Relaxed structures from a DFT study of these cases:
- solid Zr(C9H20N3)2Cl2 (C9H20N3 has SMILES CCN=C([N-]C(C)(C)C)N(C)C); molecular crystal, 4 formula units per primitive cell, an ordered model of a disordered crystal
- gaseous Zr(C9H20N3)2Cl2 (C9H20N3 has SMILES CCN=C([N-]C(C)(C)C)N(C)C); 4 formula units per primitive cell, an ordered model of a disordered crystal

They can include metastable forms, forms that only their symmetry keeps from distorting, and reference structures, such as a clean host or a free molecule. Many lattices were held, and may come from another functional.

The crystal (Zr(C9H20N3)2Cl2), relaxed in rev-vdW-DF2 with the lattice free:
{"group": "P2_1/c", "cell": {"a": 14.257, "b": 12.037, "c": 15.957, "beta": 117.98}, "sites": [["C", "4e", 0.0232, 0.6842, 0.5611], ["C", "4e", 0.0951, 0.0488, 0.274], ["C", "4e", 0.1182, 0.5202, 0.0943], ["C", "4e", 0.135, 0.7288, 0.6231], ["C", "4e", 0.1432, 0.1179, 0.365], ["C", "4e", 0.1902, 0.5502, 0.462], ["C", "4e", 0.1925, 0.6229, 0.2456], ["C", "4e", 0.2026, 0.0866, 0.852], ["C", "4e", 0.2159, 0.1447, 0.178], ["C", "4e", 0.2484, 0.5233, 0.404], ["C", "4e", 0.2639, 0.5178, 0.7844], ["C", "4e", 0.3007, 0.0169, 0.7156], ["C", "4e", 0.3673, 0.5091, 0.4722], ["C", "4e", 0.3866, 0.1422, 0.3236], ["C", "4e", 0.4231, 0.7381, 0.3014], ["C", "4e", 0.4271, 0.6355, 0.8169], ["C", "4e", 0.4345, 0.5808, 0.733], ["C", "4e", 0.4732, 0.112, 0.5882], ["Cl", "4e", 0.0525, 0.6833, 0.8701], ["Cl", "4e", 0.3369, 0.687, 0.0256], ["H", "4e", 0.0008, 0.13, 0.8967], ["H", "4e", 0.0211, 0.6359, 0.5016], ["H", "4e", 0.0232, 0.0072, 0.2672], ["H", "4e", 0.0352, 0.2479, 0.469], ["H", "4e", 0.0455, 0.5639, 0.0826], ["H", "4e", 0.0687, 0.1044, 0.2121], ["H", "4e", 0.0862, 0.182, 0.3611], ["H", "4e", 0.1006, 0.0698, 0.5857], ["H", "4e", 0.1043, 0.5586, 0.4148], ["H", "4e", 0.1194, 0.0788, 0.7968], ["H", "4e", 0.1414, 0.5472, 0.0405], ["H", "4e", 0.1525, 0.0897, 0.1289], ["H", "4e", 0.1582, 0.7132, 0.0827], ["H", "4e", 0.1626, 0.0646, 0.4273], ["H", "4e", 0.1797, 0.215, 0.1972], ["H", "4e", 0.1914, 0.6586, 0.6428], ["H", "4e", 0.2029, 0.0172, 0.013], ["H", "4e", 0.2048, 0.1472, 0.9046], ["H", "4e", 0.2168, 0.1597, 0.3758], ["H", "4e", 0.2196, 0.6281, 0.5019], ["H", "4e", 0.2487, 0.1219, 0.8194], ["H", "4e", 0.258, 0.1787, 0.1403], ["H", "4e", 0.289, 0.1078, 0.7077], ["H", "4e", 0.3325, 0.511, 0.1678], ["H", "4e", 0.3582, 0.7154, 0.2312], ["H", "4e", 0.3592, 0.5023, 0.2889], ["H", "4e", 0.3597, 0.5913, 0.6668], ["H", "4e", 0.3649, 0.2189, 0.349], ["H", "4e", 0.3799, 0.0576, 0.0239], ["H", "4e", 0.401, 0.5868, 0.5114], ["H", "4e", 0.402, 0.1446, 0.5904], ["H", "4e", 0.4114, 0.0135, 0.9336], ["H", "4e", 0.4125, 0.694, 0.3569], ["H", "4e", 0.4346, 0.1667, 0.2889], ["H", "4e", 0.4356, 0.0911, 0.3855], ["H", "4e", 0.4544, 0.0079, 0.2438], ["H", "4e", 0.4594, 0.0232, 0.5706], ["H", "4e", 0.4807, 0.1549, 0.5307], ["H", "4e", 0.4972, 0.623, 0.7231], ["H", "4e", 0.4983, 0.7094, 0.305], ["N", "4e", 0.1451, 0.7216, 0.2107], ["N", "4e", 0.1656, 0.5392, 0.7731], ["N", "4e", 0.2011, 0.5397, 0.1908], ["N", "4e", 0.2329, 0.6204, 0.3412], ["N", "4e", 0.2915, 0.0821, 0.2596], ["N", "4e", 0.3292, 0.6057, 0.8227], ["Zr", "4e", 0.2135, 0.6992, 0.8525]]}

A free molecule (18 C, 2 Cl, 40 H, 6 N and 1 Zr atoms), relaxed in rev-vdW-DF2:
67
pbc="F F F"
H -0.525 -3.009 -3.188
H 1.145 -3.022 -3.82
H 0.355 -1.47 -3.396
H 1.748 -4.536 -1.817
H 0.084 -4.475 -1.168
H 1.461 -3.897 -0.176
H -2.332 -0.152 3.58
H -3.853 0.777 3.559
H -2.473 1.365 4.532
H -2.342 3.446 1.454
H -2.891 3.46 3.149
H -3.968 2.818 1.877
H 0.816 -3.56 1.989
H 0.398 -2.071 2.869
H -0.847 -3.326 2.595
H 1.087 3.003 3.298
H 0.756 2.641 5.011
H -0.592 2.991 3.903
H 3.613 1.617 -1.47
H 4.855 0.745 -2.404
H 4.384 0.164 -0.78
H 1.738 -0.205 -4.206
H 1.987 1.378 -3.414
H 3.318 0.602 -4.314
H 3.859 -2.143 -1.718
H 4.523 -1.446 -3.214
H 2.97 -2.294 -3.262
H -3.227 -0.474 0.246
H -4.12 0.38 -1.038
H -3.976 1.111 0.573
H -0.651 0.778 -2.21
H -2.315 0.33 -2.669
H -1.413 -0.685 -1.509
H -2.964 3.233 -0.484
H -3.091 2.532 -2.107
H -1.506 3.099 -1.505
H -0.761 -2.846 0.116
H -1.196 -1.418 1.063
H 1.3 0.555 3.797
H -0.37 0.5 4.361
Cl 3.035 1.17 1.742
Cl 1.304 2.931 -0.954
N 0.939 -2.607 -1.741
N -2.31 1.585 2.411
N 0.744 -1.355 0.297
N -0.067 0.718 2.267
N 1.808 -0.367 -1.385
N -1.084 1.219 0.354
C 0.465 -2.521 -3.107
C 1.054 -3.944 -1.192
C -2.752 0.862 3.585
C -2.914 2.887 2.203
C 0.022 -2.815 2.15
C 0.389 2.498 3.983
C 4.01 0.62 -1.708
C 2.459 0.413 -3.651
C 3.592 -1.626 -2.654
C -3.442 0.519 -0.181
C -1.595 0.351 -1.836
C -2.445 2.604 -1.218
C -0.369 -2.118 0.849
C 0.307 1.006 3.65
C 2.932 -0.269 -2.356
C -2.15 1.194 -0.671
C 1.178 -1.484 -0.971
C -1.193 1.182 1.697
Zr 1.102 0.852 0.331
